Relaxed structures from a DFT study of these cases:
- solid Ga2(C11H24Te2)Cl6 (C11H24Te2 has SMILES CC(C)(C)[Te]CCC[Te]C(C)(C)C); molecular crystal, 2 formula units per primitive cell
- gaseous Ga2(C11H24Te2)Cl6 (C11H24Te2 has SMILES CC(C)(C)[Te]CCC[Te]C(C)(C)C); 2 formula units per primitive cell

They can include metastable forms, forms that only their symmetry keeps from distorting, and reference structures, such as a clean host or a free molecule. Many lattices were held, and may come from another functional.

The crystal (Ga2(C11H24Te2)Cl6), relaxed in rev-vdW-DF2 with the lattice free:
{"group": "P-1", "cell": {"a": 6.466, "b": 12.999, "c": 14.216, "alpha": 83.93, "beta": 88.27, "gamma": 84.23}, "sites": [["C", "2i", 0.0289, 0.5127, 0.617], ["C", "2i", 0.0471, 0.9106, 0.1854], ["C", "2i", 0.1062, 0.5172, 0.7166], ["C", "2i", 0.1229, 0.4109, 0.7739], ["C", "2i", 0.1311, 0.2479, 0.3096], ["C", "2i", 0.2212, 0.0576, 0.341], ["C", "2i", 0.2531, 0.1535, 0.2724], ["C", "2i", 0.281, 0.8837, 0.1791], ["C", "2i", 0.3093, 0.567, 0.7167], ["C", "2i", 0.3421, 0.7674, 0.1785], ["C", "2i", 0.3784, 0.9458, 0.0952], ["Cl", "2i", 0.0569, 0.2138, 0.572], ["Cl", "2i", 0.197, 0.2375, 0.9942], ["Cl", "2i", 0.2493, 0.8067, 0.8564], ["Cl", "2i", 0.2511, 0.5644, 0.0043], ["Cl", "2i", 0.3205, 0.8761, 0.5719], ["Cl", "2i", 0.4505, 0.6442, 0.4517], ["Ga", "2i", 0.0558, 0.6871, 0.9227], ["Ga", "2i", 0.2769, 0.7984, 0.444], ["H", "2i", 0.0033, 0.9947, 0.186], ["H", "2i", 0.0156, 0.5892, 0.5751], ["H", "2i", 0.0199, 0.113, 0.8788], ["H", "2i", 0.0244, 0.1314, 0.7527], ["H", "2i", 0.026, 0.6237, 0.2205], ["H", "2i", 0.0351, 0.7623, 0.6805], ["H", "2i", 0.0631, 0.0335, 0.3399], ["H", "2i", 0.1214, 0.5206, 0.3827], ["H", "2i", 0.1438, 0.4612, 0.5804], ["H", "2i", 0.1795, 0.4138, 0.8458], ["H", "2i", 0.1946, 0.266, 0.3763], ["H", "2i", 0.2003, 0.1424, 0.2015], ["H", "2i", 0.2351, 0.3587, 0.7366], ["H", "2i", 0.2592, 0.0677, 0.4142], ["H", "2i", 0.2781, 0.7217, 0.2403], ["H", "2i", 0.2807, 0.7416, 0.1142], ["H", "2i", 0.3004, 0.6462, 0.6799], ["H", "2i", 0.317, 0.9224, 0.0297], ["H", "2i", 0.339, 0.0302, 0.0952], ["H", "2i", 0.3641, 0.5686, 0.7891], ["H", "2i", 0.4194, 0.1657, 0.2655], ["H", "2i", 0.4278, 0.5189, 0.6784], ["H", "2i", 0.4512, 0.0706, 0.9079], ["H", "2i", 0.488, 0.2514, 0.8243], ["Te", "2i", 0.1477, 0.3872, 0.2114], ["Te", "2i", 0.4354, 0.9258, 0.3077]]}

A free molecule (11 C, 6 Cl, 2 Ga, 24 H and 2 Te atoms), relaxed in rev-vdW-DF2:
45
pbc="F F F"
H -4.392 4.666 1.133
H -4.013 4.026 -0.484
H -2.976 5.289 0.253
H -1.453 3.038 2.898
H -2.855 4.102 3.125
H -1.44 4.696 2.222
H -2.96 1.219 1.818
H -4.064 1.679 0.493
H -4.339 2.291 2.141
H 0.106 -2.21 -0.871
H 0.836 -3.554 0.071
H 0.197 -3.832 -1.569
H 3.945 -3.899 -2.072
H 2.44 -4.789 -2.394
H 3.03 -4.622 -0.72
H 1.385 -2.82 -3.607
H 2.909 -1.923 -3.393
H 1.357 -1.21 -2.862
H 0.393 1.861 1.711
H -0.809 0.634 1.158
H 1.002 -1.221 1.101
H 2.218 -0.052 1.691
H 1.785 1.411 -0.348
H 0.578 0.251 -0.927
Cl -2.414 -0.78 -0.751
Cl -4.136 1.895 -2.566
Cl -0.74 0.832 -3.523
Cl 4.523 -1.289 3.209
Cl 5.478 -4.293 1.296
Cl 2.064 -3.882 2.54
Te -1.085 2.871 -0.314
Te 3.295 -1.438 -0.297
C -3.566 4.382 0.456
C -2.066 3.81 2.409
C -3.559 2.041 1.399
C 0.737 -3.109 -0.93
C 2.934 -4.101 -1.684
C 1.936 -2.143 -2.929
C -0.037 1.349 0.839
C 1.704 -0.432 0.794
C 1.035 0.672 -0.016
C -2.738 3.296 1.139
C 2.085 -2.837 -1.577
Ga -2.239 1.041 -1.952
Ga 3.91 -2.918 1.888

A free molecule (11 C, 6 Cl, 2 Ga, 24 H and 2 Te atoms), relaxed in rev-vdW-DF2:
45
pbc="F F F"
H 3.87 -3.027 0.552
H 4.38 -3.003 2.26
H 4.101 -1.475 1.397
H 0.727 -4.051 2.383
H 2.382 -4.581 2.759
H 1.852 -4.496 1.061
H 1.07 -1.888 3.69
H 2.454 -0.821 3.327
H 2.73 -2.393 4.102
H -4.75 0.988 -1.256
H -4.027 0.004 -2.57
H -4.83 1.547 -2.944
H -1.127 2.343 -3.26
H -2.669 2.31 -4.14
H -1.862 0.779 -3.711
H -3.678 3.777 -2.322
H -2.19 3.764 -1.354
H -3.729 3.226 -0.629
H 2.592 0.384 1.429
H 2.594 0.377 -0.358
H 0.613 1.532 -1.593
H -0.259 2.831 -0.696
H 1.705 2.512 0.575
H 0.471 1.673 1.502
Cl 3.884 -1.394 -2.03
Cl 1.809 -4.414 -1.921
Cl 0.48 -1.21 -3.186
Cl -1.494 0.338 3.216
Cl -4.684 1.481 1.765
Cl -1.755 3.683 1.863
Te 0.925 -1.523 0.573
Te -1.707 0.596 -0.584
C 3.736 -2.506 1.511
C 1.773 -4.004 2.041
C 2.116 -1.869 3.348
C -4.193 1.029 -2.205
C -2.078 1.798 -3.359
C -3.124 3.216 -1.546
C 1.953 0.411 0.534
C 0.121 1.802 -0.647
C 1.039 1.627 0.56
C 2.3 -2.572 2.008
C -2.887 1.807 -2.066
Ga 1.882 -2.246 -1.854
Ga -2.515 1.637 1.774
